Relaxed structures: Na3LuCl6

One point defect at a time was put into Na3LuCl6: Na vacancy (site 2 of 3); Na vacancy (site 3 of 3); Cl vacancy (site 1 of 2). The perfect cell has 30 atoms. Its lattice was held, and the atoms relaxed.

Na3LuCl6 (R3), relaxed in r2SCAN:
{"group": "R3", "cell": {"a": 6.898, "c": 18.567}, "sites": [["Cl", "9b", 0.001, 0.3678, 0.4321], ["Cl", "9b", 0.0419, 0.6744, 0.2704], ["Lu", "3a", 0, 0, 0.6912], ["Na", "3a", 0, 0, 0.0002], ["Na", "3a", 0, 0, 0.1988], ["Na", "3a", 0, 0, 0.493]]}

Na3LuCl6 (R3), relaxed in r2SCAN+D4:
{"group": "R3", "cell": {"a": 6.871, "c": 18.485}, "sites": [["Cl", "9b", 0.0004, 0.3668, 0.4323], ["Cl", "9b", 0.0408, 0.6741, 0.2702], ["Lu", "3a", 0, 0, 0.6912], ["Na", "3a", 0, 0, 0.0003], ["Na", "3a", 0, 0, 0.1987], ["Na", "3a", 0, 0, 0.493]]}

A neutral Na vacancy (site 2 of 3) in Na3LuCl6 (R3), 30-atom cell, spin-polarized, relaxed in r2SCAN:
29
Lattice="-6.8978 0 0 3.4489 -5.9737 0 0 0 18.5672" pbc="T T T"
Cl -2.44 -3.779 1.215
Cl -5.502 -1.971 1.215
Cl -2.405 -0.223 1.215
Na 0 -3.982 2.47
Na -3.449 -1.991 3.254
Cl -1.269 -5.771 4.367
Cl 2.183 -4.187 4.367
Cl -0.914 -1.989 4.367
Lu 0 0 5.736
Na 0 -3.982 6.185
Cl -2.465 -4.191 7.362
Cl -5.846 -1.743 7.362
Cl -2.036 -0.04 7.362
Na -3.449 -1.991 8.671
Na 0 0 9.424
Cl -4.705 -3.766 10.531
Cl -1.284 -2.192 10.531
Cl -4.358 -0.016 10.531
Lu 0 -3.982 11.878
Na -3.449 -1.991 12.444
Cl 1.125 -5.654 13.509
Cl -2.01 -4.121 13.509
Cl 0.885 -2.172 13.509
Na 0 -3.982 15.574
Cl -4.435 -3.901 16.783
Cl -1.302 -1.891 16.783
Cl -4.609 -0.182 16.783
Lu -3.449 -1.991 18.158
Na 0 0 18.368

A neutral Na vacancy (site 2 of 3) in Na3LuCl6 (R3), 30-atom cell, spin-polarized, relaxed in PBEsol:
29
Lattice="-6.8992 0 0 3.4496 -5.9749 0 0 0 18.4389" pbc="T T T"
Cl -2.461 -3.772 1.224
Cl -5.486 -1.957 1.224
Cl -2.402 -0.245 1.224
Na 0 -3.983 2.414
Na -3.45 -1.992 3.272
Cl -1.283 -5.751 4.332
Cl 2.172 -4.21 4.332
Cl -0.89 -1.988 4.332
Lu 0 0 5.687
Na 0 -3.983 6.16
Cl -2.48 -4.203 7.303
Cl -5.849 -1.726 7.303
Cl -2.019 -0.046 7.303
Na -3.45 -1.992 8.589
Na 0 0 9.39
Cl -4.72 -3.747 10.439
Cl -1.294 -2.214 10.439
Cl -4.335 -0.014 10.439
Lu 0 -3.983 11.779
Na -3.45 -1.992 12.381
Cl 1.13 -5.633 13.391
Cl -1.994 -4.136 13.391
Cl 0.864 -2.18 13.391
Na 0 -3.983 15.47
Cl -4.436 -3.89 16.688
Cl -1.312 -1.897 16.688
Cl -4.6 -0.188 16.688
Lu -3.45 -1.992 18.047
Na 0 0 18.247

A neutral Na vacancy (site 2 of 3) in Na3LuCl6 (R3), 30-atom cell, spin-polarized, relaxed in r2SCAN+D4:
29
Lattice="-6.8705 0 0 3.4353 -5.9501 0 0 0 18.4845" pbc="T T T"
Cl -2.427 -3.77 1.204
Cl -5.487 -1.963 1.204
Cl -2.392 -0.217 1.204
Na 0 -3.967 2.458
Na -3.435 -1.983 3.23
Cl -1.258 -5.751 4.341
Cl 2.175 -4.164 4.341
Cl -0.916 -1.985 4.341
Lu 0 0 5.711
Na 0 -3.967 6.156
Cl -2.452 -4.169 7.334
Cl -5.82 -1.742 7.334
Cl -2.034 -0.039 7.334
Na -3.435 -1.983 8.642
Na 0 0 9.387
Cl -4.683 -3.754 10.488
Cl -1.278 -2.179 10.488
Cl -4.345 -0.017 10.488
Lu 0 -3.967 11.842
Na -3.435 -1.983 12.395
Cl 1.126 -5.643 13.463
Cl -2.015 -4.103 13.463
Cl 0.889 -2.153 13.463
Na 0 -3.967 15.507
Cl -4.413 -3.894 16.691
Cl -1.292 -1.875 16.691
Cl -4.601 -0.181 16.691
Lu -3.435 -1.983 18.066
Na 0 0 18.281

A neutral Na vacancy (site 3 of 3) in Na3LuCl6 (R3), 30-atom cell, spin-polarized, relaxed in r2SCAN:
29
Lattice="-6.8978 0 0 3.4489 -5.9737 0 0 0 18.5672" pbc="T T T"
Na 0 0 0.01
Cl -2.389 -3.732 1.172
Cl -5.487 -2.039 1.172
Cl -2.471 -0.203 1.172
Na 0 -3.982 2.494
Na -3.449 -1.991 3.244
Cl -1.288 -5.773 4.326
Cl 2.194 -4.203 4.326
Cl -0.906 -1.972 4.326
Lu 0 0 5.762
Na 0 -3.982 6.14
Cl -2.482 -4.121 7.267
Cl -5.777 -1.764 7.267
Cl -2.088 -0.089 7.267
Na -3.449 -1.991 8.727
Cl -0.844 -5.959 10.555
Cl 2.133 -3.725 10.555
Cl -1.29 -2.264 10.555
Lu 0 -3.982 11.947
Na -3.449 -1.991 12.398
Cl 1.046 -5.728 13.588
Cl -2.034 -4.016 13.588
Cl 0.989 -2.204 13.588
Na 0 0 14.875
Na 0 -3.982 15.629
Cl -4.361 -3.978 16.746
Cl -1.272 -1.787 16.746
Cl -4.714 -0.208 16.746
Lu -3.449 -1.991 18.121

A neutral Na vacancy (site 3 of 3) in Na3LuCl6 (R3), 30-atom cell, spin-polarized, relaxed in PBEsol:
29
Lattice="-6.8992 0 0 3.4496 -5.9749 0 0 0 18.4389" pbc="T T T"
Na 0 0 0.038
Cl -2.394 -3.716 1.162
Cl -5.471 -2.044 1.162
Cl -2.485 -0.215 1.162
Na 0 -3.983 2.452
Na -3.45 -1.992 3.258
Cl -1.304 -5.753 4.271
Cl 2.185 -4.227 4.271
Cl -0.881 -1.969 4.271
Lu 0 0 5.698
Na 0 -3.983 6.107
Cl -2.503 -4.124 7.18
Cl -5.77 -1.745 7.18
Cl -2.076 -0.106 7.18
Na -3.45 -1.992 8.638
Cl -0.774 -5.959 10.489
Cl 2.098 -3.666 10.489
Cl -1.324 -2.325 10.489
Lu 0 -3.983 11.886
Na -3.45 -1.992 12.347
Cl 1.038 -5.715 13.517
Cl -2.018 -4.017 13.517
Cl 0.98 -2.219 13.517
Na 0 0 14.763
Na 0 -3.983 15.566
Cl -4.341 -3.978 16.636
Cl -1.284 -1.77 16.636
Cl -4.724 -0.227 16.636
Lu -3.45 -1.992 17.994

A neutral Na vacancy (site 3 of 3) in Na3LuCl6 (R3), 30-atom cell, spin-polarized, relaxed in r2SCAN+D4:
29
Lattice="-6.8705 0 0 3.4353 -5.9501 0 0 0 18.4845" pbc="T T T"
Na 0 0 0.004
Cl -2.377 -3.723 1.171
Cl -5.471 -2.03 1.171
Cl -2.458 -0.197 1.171
Na 0 -3.967 2.494
Na -3.435 -1.983 3.23
Cl -1.279 -5.755 4.318
Cl 2.189 -4.18 4.318
Cl -0.909 -1.964 4.318
Lu 0 0 5.761
Na 0 -3.967 6.123
Cl -2.461 -4.102 7.26
Cl -5.758 -1.768 7.26
Cl -2.087 -0.08 7.26
Na -3.435 -1.983 8.702
Cl -0.891 -5.933 10.498
Cl 2.149 -3.755 10.498
Cl -1.258 -2.211 10.498
Lu 0 -3.967 11.867
Na -3.435 -1.983 12.317
Cl 1.038 -5.713 13.516
Cl -2.031 -3.992 13.516
Cl 0.994 -2.195 13.516
Na 0 0 14.796
Na 0 -3.967 15.544
Cl -4.349 -3.966 16.663
Cl -1.261 -1.783 16.663
Cl -4.696 -0.201 16.663
Lu -3.435 -1.983 18.037

A neutral Cl vacancy (site 1 of 2) in Na3LuCl6 (R3), 30-atom cell, spin-polarized, relaxed in r2SCAN:
29
Lattice="-6.8978 0 0 3.4489 -5.9737 0 0 0 18.5672" pbc="T T T"
Cl -2.395 -3.735 1.165
Cl -5.492 -2.038 1.175
Cl -2.48 -0.208 1.161
Na 0.002 -3.986 2.509
Na -3.43 -1.987 3.226
Cl -1.246 -5.774 4.383
Cl 2.219 -4.182 4.379
Cl -0.895 -1.977 4.39
Lu -3.422 -5.965 5.77
Na 0.044 -3.971 6.203
Cl -2.411 -4.192 7.39
Cl -5.811 -1.723 7.403
Cl -1.995 -0.012 7.401
Na -3.397 -1.99 8.651
Na -3.293 -5.934 9.542
Cl 2.119 -3.738 10.495
Cl -1.299 -2.17 10.531
Lu -0.061 -4.009 11.865
Na -3.507 -2.003 12.37
Cl 1.021 -5.736 13.479
Cl -2.088 -4.065 13.495
Cl 0.925 -2.216 13.533
Na -0.04 -0.02 14.857
Na -0.027 -3.996 15.564
Cl -4.387 -3.985 16.729
Cl -1.293 -1.805 16.723
Cl -4.726 -0.217 16.723
Lu -3.465 -2 18.107
Na -0.01 -0.006 18.554

A neutral Cl vacancy (site 1 of 2) in Na3LuCl6 (R3), 30-atom cell, spin-polarized, relaxed in PBEsol:
29
Lattice="-6.8992 0 0 3.4496 -5.9749 0 0 0 18.4389" pbc="T T T"
Na -0.011 -0.004 0.011
Cl -2.496 -0.217 1.149
Cl -2.397 -3.716 1.151
Cl -5.477 -2.044 1.162
Na 0 -3.985 2.48
Na -3.434 -1.988 3.23
Cl -1.264 -5.76 4.348
Cl 2.209 -4.207 4.344
Cl -0.879 -1.975 4.358
Lu -3.426 -5.968 5.726
Na 0.041 -3.977 6.18
Cl -2.424 -4.209 7.338
Cl -5.818 -1.713 7.344
Cl -1.978 -0.015 7.353
Na -3.404 -1.985 8.573
Na -3.273 -5.946 9.499
Cl 2.106 -3.744 10.419
Cl -1.292 -2.202 10.448
Lu -0.046 -3.993 11.791
Na -3.506 -1.996 12.274
Cl 1.014 -5.721 13.383
Cl -2.069 -4.062 13.391
Cl 0.921 -2.23 13.439
Na -0.039 -0.011 14.734
Na -0.029 -3.995 15.494
Cl -4.366 -3.979 16.61
Cl -1.307 -1.782 16.602
Cl -4.738 -0.236 16.605
Lu -3.466 -1.997 17.978

A neutral Cl vacancy (site 1 of 2) in Na3LuCl6 (R3), 30-atom cell, spin-polarized, relaxed in r2SCAN+D4:
29
Lattice="-6.8705 0 0 3.4353 -5.9501 0 0 0 18.4845" pbc="T T T"
Cl -2.384 -3.729 1.164
Cl -5.478 -2.028 1.175
Cl -2.467 -0.203 1.158
Na 0.002 -3.969 2.502
Na -3.415 -1.975 3.211
Cl -1.234 -5.75 4.361
Cl 2.211 -4.155 4.356
Cl -0.895 -1.967 4.368
Lu -3.408 -5.936 5.747
Na 0.046 -3.949 6.174
Cl -2.393 -4.166 7.364
Cl -5.785 -1.718 7.377
Cl -1.991 -0.003 7.376
Na -3.383 -1.974 8.617
Na -3.255 -5.908 9.513
Cl 2.113 -3.729 10.44
Cl -1.293 -2.153 10.482
Lu -0.066 -4.001 11.805
Na -3.499 -2 12.309
Cl 1.014 -5.726 13.42
Cl -2.091 -4.054 13.433
Cl 0.921 -2.209 13.471
Na -0.044 -0.025 14.791
Na -0.03 -3.986 15.491
Cl -4.378 -3.975 16.65
Cl -1.283 -1.805 16.643
Cl -4.711 -0.215 16.642
Lu -3.454 -1.995 18.026
Na -0.011 -0.008 18.469
